Relaxed surfaces of TaSc2Ti6N9 (P-31m)

Miller indices refer to the conventional cell with roughly a = 5.3 Å, c = 7.5 Å. A slab's termination, or an adsorbate's site, needn't be the most stable one. Unless it was free, the lattice is the bulk crystal's, which may come from another functional.

A (11-22) slab (36 N, 8 Sc, 4 Ta and 24 Ti atoms), relaxed in RPBE:
72
Lattice="9.2017 0 0 0 9.2311 0 0 0 21.5007" pbc="T T F"
N 9.199 3.141 7.412
N 9.199 6.09 7.412
N 0.072 0 7.467
N 3.07 0 7.494
N 6.038 0 7.46
Sc 7.639 1.538 7.458
N 3.069 3.081 7.456
N 6.097 3.123 7.456
N 6.097 6.108 7.456
N 3.069 6.15 7.456
Sc 7.639 7.693 7.458
Ti 1.613 1.536 7.633
Ta 7.637 4.616 7.629
Ti 1.613 7.695 7.633
Ti 4.55 1.538 7.679
Ti 1.599 4.616 7.656
Ti 4.534 4.616 7.69
Ti 4.55 7.693 7.679
N 1.572 1.518 9.614
N 4.607 1.541 9.648
N 7.621 1.526 9.611
N 1.584 4.616 9.635
N 7.611 4.616 9.617
N 1.572 7.713 9.614
N 4.607 7.69 9.648
N 7.621 7.706 9.611
Ti 3.099 0 9.704
Ti 6.142 0 9.739
Ta 9.158 0 9.689
Ti 6.116 3.04 9.746
Ti 3.093 3.081 9.688
Sc 9.198 3.054 9.7
N 4.612 4.616 9.672
Ti 3.093 6.15 9.688
Ti 6.116 6.192 9.746
Sc 9.198 6.177 9.7
N 6.133 0 11.829
Ti 7.652 1.534 11.813
Sc 1.548 1.561 11.8
Ti 4.63 1.576 11.755
Ta 1.587 4.616 11.812
Ti 4.603 4.616 11.762
Ti 7.646 4.616 11.797
Sc 1.548 7.67 11.8
Ti 4.63 7.655 11.755
Ti 7.652 7.697 11.813
N 3.134 0 11.884
N 9.161 0 11.865
N 3.124 3.09 11.889
N 6.138 3.075 11.853
N 9.174 3.097 11.886
N 3.124 6.141 11.889
N 9.174 6.134 11.886
N 6.138 6.156 11.853
Ti 6.211 0 13.811
Ti 9.146 0 13.845
Ti 6.195 3.077 13.821
Ti 6.195 6.154 13.821
Ta 3.108 0 13.871
Ti 9.132 3.08 13.867
Ti 9.132 6.151 13.867
N 4.648 1.492 14.045
N 7.676 1.535 14.045
Sc 3.106 3.077 14.042
N 1.471 4.616 14.033
N 4.707 4.616 14.04
N 7.675 4.616 14.006
Sc 3.106 6.154 14.042
N 4.648 7.739 14.045
N 7.676 7.696 14.045
N 1.546 1.475 14.089
N 1.546 7.756 14.089

A (11-22) slab with H added as an adsorbate (1 H, 36 N, 8 Sc, 4 Ta and 24 Ti atoms), relaxed in RPBE with the first 36 atoms held:
73
Lattice="9.2017 0 0 0 9.2311 0 0 0 21.5007" pbc="T T F"
N 0.072 0 6.217
N 3.07 0 6.244
N 6.038 0 6.21
Sc 7.639 1.538 6.208
N 3.069 3.081 6.206
N 6.097 3.123 6.206
N 9.199 3.141 6.162
N 6.097 6.108 6.206
N 9.199 6.09 6.162
N 3.069 6.15 6.206
Sc 7.639 7.693 6.208
Ti 1.613 1.536 6.383
Ti 4.55 1.538 6.429
Ti 1.599 4.616 6.406
Ti 4.534 4.616 6.44
Ta 7.637 4.616 6.379
Ti 1.613 7.695 6.383
Ti 4.55 7.693 6.429
Ta 9.158 0 8.439
N 1.572 1.518 8.364
N 4.607 1.541 8.398
N 7.621 1.526 8.361
Ti 3.093 3.081 8.438
N 1.584 4.616 8.385
N 4.612 4.616 8.422
N 7.611 4.616 8.367
Ti 3.093 6.15 8.438
N 1.572 7.713 8.364
N 4.607 7.69 8.398
N 7.621 7.706 8.361
Ti 3.099 0 8.454
Ti 6.142 0 8.489
Ti 6.116 3.04 8.496
Sc 9.198 3.054 8.45
Ti 6.116 6.192 8.496
Sc 9.198 6.177 8.45
Ti 4.594 1.538 10.523
Ti 4.594 4.616 10.513
Ti 7.638 4.616 10.536
Ti 4.594 7.693 10.523
N 3.132 0 10.605
N 6.13 0 10.581
N 9.157 0 10.618
Sc 1.577 1.534 10.565
Ti 7.645 1.533 10.559
N 3.121 3.088 10.644
N 6.131 3.069 10.596
N 9.177 3.092 10.636
Ta 1.592 4.616 10.56
N 3.121 6.143 10.644
N 9.177 6.14 10.636
N 6.131 6.163 10.596
Sc 1.577 7.698 10.565
Ti 7.645 7.698 10.559
Ti 6.194 0 12.565
Ti 9.131 0 12.601
Ti 6.194 3.077 12.558
Ti 9.127 3.074 12.606
Ti 6.194 6.154 12.558
Ti 9.127 6.157 12.606
N 7.67 4.615 12.742
Ta 3.077 0.001 12.847
N 1.52 1.487 12.821
N 4.645 1.499 12.752
N 7.665 1.539 12.784
Sc 3.105 3.076 12.806
N 1.468 4.616 12.771
N 4.702 4.616 12.785
Sc 3.105 6.156 12.807
N 1.519 7.744 12.82
N 4.645 7.732 12.751
N 7.665 7.693 12.784
H 3.143 9.229 14.685

A (11-22) slab with H added as an adsorbate (1 H, 36 N, 8 Sc, 4 Ta and 24 Ti atoms), relaxed in RPBE with the first 36 atoms held:
73
Lattice="9.2017 0 0 0 9.2311 0 0 0 21.5007" pbc="T T F"
N 0.072 0 6.217
N 3.07 0 6.244
N 6.038 0 6.21
Sc 7.639 1.538 6.208
N 3.069 3.081 6.206
N 6.097 3.123 6.206
N 9.199 3.141 6.162
N 6.097 6.108 6.206
N 9.199 6.09 6.162
N 3.069 6.15 6.206
Sc 7.639 7.693 6.208
Ti 1.613 1.536 6.383
Ti 4.55 1.538 6.429
Ti 1.599 4.616 6.406
Ti 4.534 4.616 6.44
Ta 7.637 4.616 6.379
Ti 1.613 7.695 6.383
Ti 4.55 7.693 6.429
Ta 9.158 0 8.439
N 1.572 1.518 8.364
N 4.607 1.541 8.398
N 7.621 1.526 8.361
Ti 3.093 3.081 8.438
N 1.584 4.616 8.385
N 4.612 4.616 8.422
N 7.611 4.616 8.367
Ti 3.093 6.15 8.438
N 1.572 7.713 8.364
N 4.607 7.69 8.398
N 7.621 7.706 8.361
Ti 3.099 0 8.454
Ti 6.142 0 8.489
Ti 6.116 3.04 8.496
Sc 9.198 3.054 8.45
Ti 6.116 6.192 8.496
Sc 9.198 6.177 8.45
Ti 4.599 1.598 10.516
Ti 4.586 4.616 10.543
Ti 7.642 4.615 10.534
Ti 4.599 7.633 10.516
N 6.117 0 10.579
N 9.166 0 10.615
Ti 7.647 1.52 10.552
Sc 1.561 1.571 10.568
N 6.141 3.068 10.59
N 9.172 3.098 10.632
Ta 1.631 4.616 10.573
N 9.172 6.132 10.632
N 6.142 6.163 10.59
Sc 1.561 7.66 10.568
Ti 7.647 7.711 10.552
N 3.131 0 10.654
N 3.122 3.093 10.67
N 3.122 6.138 10.67
Ta 3.104 0 12.644
Ti 6.212 0 12.558
Ti 9.136 0 12.595
Ti 6.194 3.072 12.553
Ti 9.112 3.07 12.602
Ti 6.194 6.158 12.553
Ti 9.112 6.16 12.602
N 1.395 4.615 12.668
N 4.758 4.616 12.656
N 7.667 4.615 12.739
N 4.631 1.505 12.807
N 7.67 1.529 12.784
N 4.631 7.726 12.807
N 7.67 7.702 12.783
N 1.546 1.485 12.852
N 1.546 7.746 12.852
Sc 3.1 3.141 12.999
Sc 3.1 6.091 12.999
H 3.081 4.616 14.53
